Relaxed point defects in Ag2CdSnSe3S (Cm)

Each is one defect in a periodic cell, named by the atoms that it adds and removes. Nearby atoms may have rearranged, and its site needn't be the most stable one. Unless it was free, the lattice is the bulk crystal's, which may come from another functional.

One interstitial Cl atom (Ag12Cd6ClS6Se18Sn6, charge -1), loosely relaxed in r2SCAN+rVV10:
49
Lattice="4.1094 8.3996 -6.1159 4.1803 8.3996 6.1154 8.2898 -8.3996 -0.0004" pbc="T T T"
S 12.326 0.09 -4.726
S 8.201 4.33 -4.477
Sn 10.334 0.01 -3.316
Cd 6.062 8.554 -3.184
Sn 6.164 4.237 -3.144
Sn 10.238 8.455 -3.023
Cd 10.218 4.18 -2.894
Se 10.263 -2.002 -1.903
Se 6.303 -2.124 -1.675
Se 5.951 6.325 -1.693
Se 10.182 1.898 -1.566
Se 6.256 2.207 -1.603
Se 2.174 2.273 -1.644
Se 6.183 10.656 -1.619
Se 14.455 6.24 -1.493
Se 10.2 6.418 -1.479
Se 10.365 10.438 -1.442
Ag 8.284 -6.435 -0.276
Ag 4.242 -2.232 -0.063
Ag 12.337 2.117 -0.146
Ag 4.181 2.142 0.008
Ag 7.958 6.444 -0.034
Ag 8.166 10.146 -0.036
Ag 12.529 10.91 0.004
Ag 12.33 6.207 0.054
Ag 8.227 14.785 0.1
Ag 8.203 1.936 0.193
Ag 7.792 -2.282 0.42
Ag 4.784 6.009 0.591
Cl 10.417 -2.171 1.076
Se 12.512 8.554 1.218
Se 8.462 12.471 1.267
S 12.325 4.118 1.385
Se 8.36 4.25 1.435
Se 4.16 -0.051 1.469
Se 4.438 8.497 1.519
Se 8.17 -4.572 1.637
S 8.029 -0.049 1.63
S 8.312 8.32 1.619
S 4.289 3.889 1.792
Cd 14.526 4.321 2.695
Sn 10.402 -4.067 2.891
Cd 10.355 -0.122 2.895
Sn 10.448 4.228 2.912
Cd 10.507 8.476 2.925
Sn 6.394 8.537 3.095
Cd 6.366 4.247 3.197
Se 10.329 2.149 4.369
Se 6.248 6.487 4.622

One interstitial Cl atom (Ag12Cd6ClS6Se18Sn6, charge +1), loosely relaxed in r2SCAN+rVV10:
49
Lattice="4.1094 8.3996 -6.1159 4.1803 8.3996 6.1154 8.2898 -8.3996 -0.0004" pbc="T T T"
Cl 12.318 1.045 -4.452
S 8.206 4.182 -4.465
S 4.108 6.65 -4.496
Sn 10.507 -0.303 -3.166
Cd 6.188 8.234 -3.163
Cd 10.401 3.984 -3.092
Sn 10.361 8.361 -3.03
Cd 10.148 -4.319 -2.864
Sn 6.345 4.205 -2.904
Se 6.112 -2.124 -1.695
Se 14.221 6.207 -1.723
Se 6.129 10.541 -1.703
Se 10.297 1.796 -1.616
Se 6.231 2.067 -1.583
Se 10.331 6.254 -1.611
Se 10.372 10.459 -1.553
Se 2.254 1.873 -1.498
Se 10.17 -2.135 -1.403
Se 6.29 6.245 -1.395
Ag 8.281 14.772 -0.919
Ag 8.302 -5.804 -0.531
Ag 12.34 2.298 -0.11
Ag 8.171 10.559 -0.148
Ag 7.999 -1.718 0.031
Ag 8.289 2.031 0.037
Ag 4.062 6.242 -0.015
Ag 12.293 6.09 0.131
Ag 8.431 6.717 0.13
Ag 12.401 10.662 0.099
Ag 4.235 -2.25 0.178
Ag 4.289 2.272 0.156
Se 8.312 -3.997 1.343
Se 8.418 4.322 1.287
Se 12.703 8.359 1.342
Se 4.293 8.471 1.381
Se 4.261 0.012 1.474
S 4.1 4.282 1.544
S 8.309 8.728 1.521
S 8.179 0.13 1.62
S 12.394 4.11 1.593
Se 8.326 12.785 1.706
Cd 10.511 8.392 2.841
Sn 10.352 -4.225 2.868
Cd 10.41 -0.016 2.895
Cd 6.285 4.108 2.872
Sn 10.358 4.205 2.932
Sn 6.325 8.37 2.919
Se 10.245 2.161 4.442
Se 6.539 6.294 4.398

One interstitial Cl atom (Ag12Cd6ClS6Se18Sn6, atomic moments summing to 0.8 μB), relaxed in r2SCAN+rVV10:
49
Lattice="4.1094 8.3996 -6.1159 4.1803 8.3996 6.1154 8.2898 -8.3996 -0.0004" pbc="T T T"
S 12.318 0.077 -4.668
S 8.165 4.264 -4.469
Sn 10.299 0.068 -3.308
Cd 6.319 0.07 -3.151
Cd 6.093 8.514 -3.157
Sn 6.141 4.202 -3.122
Sn 10.262 8.437 -3.078
Cd 10.212 4.206 -2.929
Se 10.371 -2.015 -1.941
Se 5.99 6.3 -1.675
Se 6.246 -2.141 -1.61
Se 10.197 1.945 -1.567
Se 2.123 2.236 -1.6
Se 6.249 2.193 -1.563
Se 6.122 10.617 -1.597
Se 14.447 6.222 -1.497
Se 10.202 6.42 -1.507
Se 10.317 10.405 -1.461
Ag 8.255 -6.436 -0.152
Ag 8.294 -2.229 -0.1
Ag 12.307 2.119 -0.068
Ag 4.179 -2.277 0.014
Ag 4.157 2.156 0.013
Ag 12.311 6.203 0.03
Ag 8.007 6.503 -0.022
Ag 8.127 10.199 -0.008
Ag 12.47 10.872 -0.024
Ag 8.231 14.826 0.064
Ag 8.22 1.979 0.208
Ag 4.745 6.003 0.536
Cl 10.477 -2.152 1.106
Se 12.486 8.531 1.238
Se 8.436 12.516 1.282
S 12.301 4.144 1.41
Se 8.351 4.296 1.449
Se 4.15 -0.052 1.458
Se 4.428 8.493 1.54
Se 8.17 -4.417 1.554
S 8.052 -0.071 1.561
S 8.318 8.36 1.638
S 4.258 3.881 1.792
Cd 14.5 4.22 2.705
Sn 10.393 -4.125 2.94
Cd 10.319 -0.085 2.925
Sn 10.421 4.213 2.933
Sn 6.393 8.52 3.109
Cd 6.354 4.215 3.203
Se 10.338 2.154 4.416
Se 6.255 6.464 4.617
